Relaxed structures from a DFT study of Mo(CO)4 adsorbed on Si-terminated tetragonal MoSi2(112)

They can include metastable forms and reference structures, such as a clean host or a free molecule. Learned potentials proposed many of the starting structures, and made any amorphous part.

A slab (C4Mo25O4Si60), relaxed in rev-vdW-DF2 with the first 48 atoms held:
93
Lattice="12.8556 0 0 -3.222 9.6417 0 0 0 25" pbc="T T F"
Si 3.178 3.18 6
Si 9.606 3.18 6
Si -0.039 6.394 6
Si 6.389 6.394 6
Si 3.172 9.608 6
Si 9.6 9.608 6
Si 5.609 2.397 6.673
Si 12.036 2.397 6.673
Si 2.392 5.611 6.673
Si 8.82 5.611 6.673
Si -0.825 8.825 6.673
Si 5.603 8.825 6.673
Mo 1.581 1.583 7.321
Mo 8.009 1.583 7.321
Mo 4.793 4.797 7.321
Mo 11.22 4.797 7.321
Mo 1.576 8.011 7.321
Mo 8.004 8.011 7.321
Si 3.982 0.769 7.968
Si 10.41 0.769 7.968
Si 0.765 3.983 7.968
Si 7.193 3.983 7.968
Si 3.977 7.197 7.968
Si 10.404 7.197 7.968
Si 3.196 3.199 8.641
Si 9.624 3.199 8.641
Si -0.02 6.413 8.641
Si 6.407 6.413 8.641
Si 3.191 9.627 8.641
Si 9.619 9.627 8.641
Mo 5.597 2.385 9.289
Mo 12.024 2.385 9.289
Mo 2.38 5.599 9.289
Mo 8.808 5.599 9.289
Mo -0.836 8.813 9.289
Mo 5.591 8.813 9.289
Si 1.57 1.571 9.937
Si 7.997 1.571 9.937
Si 4.781 4.785 9.937
Si 11.209 4.785 9.937
Si 1.564 7.999 9.937
Si 7.992 7.999 9.937
Si 4 0.787 10.609
Si 10.428 0.787 10.609
Si 0.784 4.001 10.609
Si 7.212 4.001 10.609
Si 3.995 7.215 10.609
Si 10.423 7.215 10.609
Mo 3.185 3.196 11.293
Mo 9.622 3.193 11.28
Mo -0.027 6.396 11.299
Mo 6.405 6.393 11.273
Mo 3.176 9.611 11.268
Mo 9.611 9.628 11.296
Si 12.003 2.395 11.838
Si 8.821 5.603 11.847
Si 5.599 8.815 11.844
Si 5.607 2.394 11.86
Si 2.385 5.624 11.893
Si -0.82 8.832 11.871
Si 4.843 4.781 12.644
Si 11.222 4.807 12.612
Si 7.994 1.542 12.701
Si 1.587 1.604 12.678
Si 1.63 8.039 12.706
Si 7.988 7.995 12.709
Mo 4.013 0.833 13.168
Mo 10.434 0.782 13.153
Mo 0.778 4.048 13.223
Mo 7.252 4.003 13.174
Mo 4.025 7.209 13.176
Mo 10.419 7.209 13.179
Si 3.19 3.128 13.899
Si 9.603 3.109 13.866
Si 6.397 6.389 13.881
Si -0.075 6.671 13.86
Si 3.203 9.567 13.888
Si 9.599 9.559 13.903
Si -0.681 2.269 14.296
Si 5.829 2.291 14.35
Si 8.836 5.667 14.345
Si 5.72 8.802 14.329
Si -0.858 9.028 14.394
Si 2.86 5.406 14.487
C 0.724 5.33 14.92
Mo -1.467 4.668 15.359
O 1.754 5.578 15.814
C 9.875 3.965 16.465
C -1.574 6.258 16.594
C -0.358 3.701 16.71
O 9.094 3.519 17.198
O -1.631 7.127 17.351
O 0.293 3.195 17.518

A slab (C4Mo25O4Si60), relaxed in rev-vdW-DF2 with the first 48 atoms held:
93
Lattice="12.8556 0 0 -3.222 9.6417 0 0 0 25" pbc="T T F"
Si 3.178 3.18 6
Si 9.606 3.18 6
Si -0.039 6.394 6
Si 6.389 6.394 6
Si 3.172 9.608 6
Si 9.6 9.608 6
Si 5.609 2.397 6.673
Si 12.036 2.397 6.673
Si 2.392 5.611 6.673
Si 8.82 5.611 6.673
Si -0.825 8.825 6.673
Si 5.603 8.825 6.673
Mo 1.581 1.583 7.321
Mo 8.009 1.583 7.321
Mo 4.793 4.797 7.321
Mo 11.22 4.797 7.321
Mo 1.576 8.011 7.321
Mo 8.004 8.011 7.321
Si 3.982 0.769 7.968
Si 10.41 0.769 7.968
Si 0.765 3.983 7.968
Si 7.193 3.983 7.968
Si 3.977 7.197 7.968
Si 10.404 7.197 7.968
Si 3.196 3.199 8.641
Si 9.624 3.199 8.641
Si -0.02 6.413 8.641
Si 6.407 6.413 8.641
Si 3.191 9.627 8.641
Si 9.619 9.627 8.641
Mo 5.597 2.385 9.289
Mo 12.024 2.385 9.289
Mo 2.38 5.599 9.289
Mo 8.808 5.599 9.289
Mo -0.836 8.813 9.289
Mo 5.591 8.813 9.289
Si 1.57 1.571 9.937
Si 7.997 1.571 9.937
Si 4.781 4.785 9.937
Si 11.209 4.785 9.937
Si 1.564 7.999 9.937
Si 7.992 7.999 9.937
Si 4 0.787 10.609
Si 10.428 0.787 10.609
Si 0.784 4.001 10.609
Si 7.212 4.001 10.609
Si 3.995 7.215 10.609
Si 10.423 7.215 10.609
Mo 6.406 0 11.287
Mo 3.186 3.19 11.258
Mo 9.619 3.19 11.262
Mo -0.023 6.408 11.288
Mo 6.4 6.397 11.281
Mo 9.606 9.613 11.263
Si 12.033 2.397 11.846
Si 2.399 5.598 11.845
Si 8.814 5.603 11.848
Si 5.584 8.837 11.841
Si 5.606 2.391 11.911
Si -0.826 8.82 11.851
Si 4.785 4.804 12.598
Si 1.559 1.563 12.715
Si 8.025 1.609 12.665
Si 11.21 4.783 12.737
Si 1.562 8.005 12.693
Si 8.025 8.006 12.685
Mo 4.02 0.804 13.176
Mo 10.448 0.816 13.165
Mo 0.791 3.999 13.152
Mo 7.198 4.025 13.186
Mo -2.415 7.239 13.185
Mo 4.033 7.224 13.164
Si 3.129 3.185 13.833
Si 9.591 3.164 13.866
Si -0.053 6.421 13.89
Si 6.431 6.376 13.942
Si 3.142 9.509 13.884
Si 9.591 9.623 13.865
Si -0.755 2.455 14.341
Si 8.968 5.578 14.321
Si 2.316 5.744 14.314
Si 5.88 8.71 14.286
Si -0.834 8.981 14.338
Si 5.549 2.502 14.505
Mo 4.672 4.878 15.288
C 6.649 1.232 15.416
O 7.183 0.998 16.459
C 6.212 4.41 16.492
C 4.511 6.497 16.483
C 3.464 3.937 16.576
O 7.077 4.195 17.227
O 4.418 7.374 17.227
O 2.784 3.381 17.329

A slab (C4Mo25O4Si60), relaxed in rev-vdW-DF2 with the first 48 atoms held:
93
Lattice="12.8556 0 0 -3.222 9.6417 0 0 0 25" pbc="T T F"
Si 3.178 3.18 6
Si 9.606 3.18 6
Si -0.039 6.394 6
Si 6.389 6.394 6
Si 3.172 9.608 6
Si 9.6 9.608 6
Si 5.609 2.397 6.673
Si 12.036 2.397 6.673
Si 2.392 5.611 6.673
Si 8.82 5.611 6.673
Si -0.825 8.825 6.673
Si 5.603 8.825 6.673
Mo 1.581 1.583 7.321
Mo 8.009 1.583 7.321
Mo 4.793 4.797 7.321
Mo 11.22 4.797 7.321
Mo 1.576 8.011 7.321
Mo 8.004 8.011 7.321
Si 3.982 0.769 7.968
Si 10.41 0.769 7.968
Si 0.765 3.983 7.968
Si 7.193 3.983 7.968
Si 3.977 7.197 7.968
Si 10.404 7.197 7.968
Si 3.196 3.199 8.641
Si 9.624 3.199 8.641
Si -0.02 6.413 8.641
Si 6.407 6.413 8.641
Si 3.191 9.627 8.641
Si 9.619 9.627 8.641
Mo 5.597 2.385 9.289
Mo 12.024 2.385 9.289
Mo 2.38 5.599 9.289
Mo 8.808 5.599 9.289
Mo -0.836 8.813 9.289
Mo 5.591 8.813 9.289
Si 1.57 1.571 9.937
Si 7.997 1.571 9.937
Si 4.781 4.785 9.937
Si 11.209 4.785 9.937
Si 1.564 7.999 9.937
Si 7.992 7.999 9.937
Si 4 0.787 10.609
Si 10.428 0.787 10.609
Si 0.784 4.001 10.609
Si 7.212 4.001 10.609
Si 3.995 7.215 10.609
Si 10.423 7.215 10.609
Mo 9.625 3.19 11.241
Mo 3.185 3.191 11.251
Mo -0.028 6.411 11.266
Mo 6.399 6.4 11.27
Mo 3.179 9.62 11.262
Mo 9.616 9.624 11.26
Si 12.037 2.397 11.843
Si 2.399 5.606 11.844
Si 5.622 8.82 11.839
Si 5.626 2.389 11.895
Si 8.806 5.629 11.893
Si -0.818 8.83 11.855
Si 1.575 1.585 12.706
Si 4.775 4.813 12.671
Si 11.226 4.816 12.683
Si 1.569 8.033 12.727
Si 7.987 1.594 12.764
Si 7.97 7.964 12.844
Mo 7.255 4.014 13.117
Mo 4.009 7.231 13.148
Mo 4.023 0.828 13.199
Mo 10.451 0.81 13.157
Mo 0.799 4.028 13.174
Mo 10.435 7.234 13.182
Si 3.12 3.226 13.832
Si 9.637 3.212 13.798
Si 6.365 0.023 13.876
Si -0.087 6.431 13.87
Si 9.582 9.617 13.853
Si 6.341 6.364 13.982
Si -0.785 2.447 14.324
Si 2.28 5.856 14.311
Si -0.86 8.981 14.323
Si 5.53 8.98 14.29
Si 5.411 2.933 14.467
Si 8.901 5.541 14.471
Mo 6.832 4.632 16.043
C 7.936 2.924 16.446
C 5.675 6.231 16.441
O 8.503 2 16.836
O 5.055 7.096 16.911
C 8.076 5.554 17.31
C 5.584 3.778 17.369
O 8.776 6.049 18.087
O 4.862 3.331 18.152

A slab (C4Mo25O4Si60), relaxed in rev-vdW-DF2 with the first 48 atoms held:
93
Lattice="12.8556 0 0 -3.222 9.6417 0 0 0 25" pbc="T T F"
Si 3.178 3.18 6
Si 9.606 3.18 6
Si -0.039 6.394 6
Si 6.389 6.394 6
Si 3.172 9.608 6
Si 9.6 9.608 6
Si 5.609 2.397 6.673
Si 12.036 2.397 6.673
Si 2.392 5.611 6.673
Si 8.82 5.611 6.673
Si -0.825 8.825 6.673
Si 5.603 8.825 6.673
Mo 1.581 1.583 7.321
Mo 8.009 1.583 7.321
Mo 4.793 4.797 7.321
Mo 11.22 4.797 7.321
Mo 1.576 8.011 7.321
Mo 8.004 8.011 7.321
Si 3.982 0.769 7.968
Si 10.41 0.769 7.968
Si 0.765 3.983 7.968
Si 7.193 3.983 7.968
Si 3.977 7.197 7.968
Si 10.404 7.197 7.968
Si 3.196 3.199 8.641
Si 9.624 3.199 8.641
Si -0.02 6.413 8.641
Si 6.407 6.413 8.641
Si 3.191 9.627 8.641
Si 9.619 9.627 8.641
Mo 5.597 2.385 9.289
Mo 12.024 2.385 9.289
Mo 2.38 5.599 9.289
Mo 8.808 5.599 9.289
Mo -0.836 8.813 9.289
Mo 5.591 8.813 9.289
Si 1.57 1.571 9.937
Si 7.997 1.571 9.937
Si 4.781 4.785 9.937
Si 11.209 4.785 9.937
Si 1.564 7.999 9.937
Si 7.992 7.999 9.937
Si 4 0.787 10.609
Si 10.428 0.787 10.609
Si 0.784 4.001 10.609
Si 7.212 4.001 10.609
Si 3.995 7.215 10.609
Si 10.423 7.215 10.609
Mo 9.625 3.19 11.24
Mo 3.185 3.191 11.251
Mo -0.028 6.411 11.266
Mo 6.399 6.4 11.27
Mo 3.179 9.62 11.262
Mo 9.616 9.624 11.26
Si 12.037 2.398 11.843
Si 2.4 5.606 11.844
Si 5.621 8.821 11.839
Si 5.626 2.389 11.895
Si 8.806 5.628 11.894
Si -0.818 8.83 11.854
Si 1.575 1.585 12.707
Si 4.776 4.812 12.671
Si 11.226 4.817 12.683
Si 1.569 8.033 12.728
Si 7.988 1.594 12.766
Si 7.971 7.965 12.841
Mo 7.254 4.014 13.117
Mo 4.009 7.231 13.148
Mo 4.023 0.827 13.199
Mo 10.451 0.81 13.157
Mo 0.799 4.028 13.174
Mo 10.434 7.234 13.182
Si 3.121 3.226 13.832
Si 9.637 3.212 13.797
Si 6.369 0.023 13.875
Si -0.088 6.43 13.87
Si 9.582 9.617 13.853
Si 6.342 6.363 13.982
Si -0.783 2.445 14.324
Si 2.279 5.854 14.309
Si -0.857 8.978 14.323
Si 5.54 8.969 14.291
Si 5.413 2.926 14.468
Si 8.898 5.541 14.473
Mo 6.827 4.625 16.045
C 5.628 6.195 16.436
C 7.962 2.939 16.451
O 8.543 2.024 16.842
O 4.983 7.043 16.904
C 8.041 5.577 17.32
C 5.599 3.747 17.374
O 8.722 6.09 18.102
O 4.888 3.284 18.158
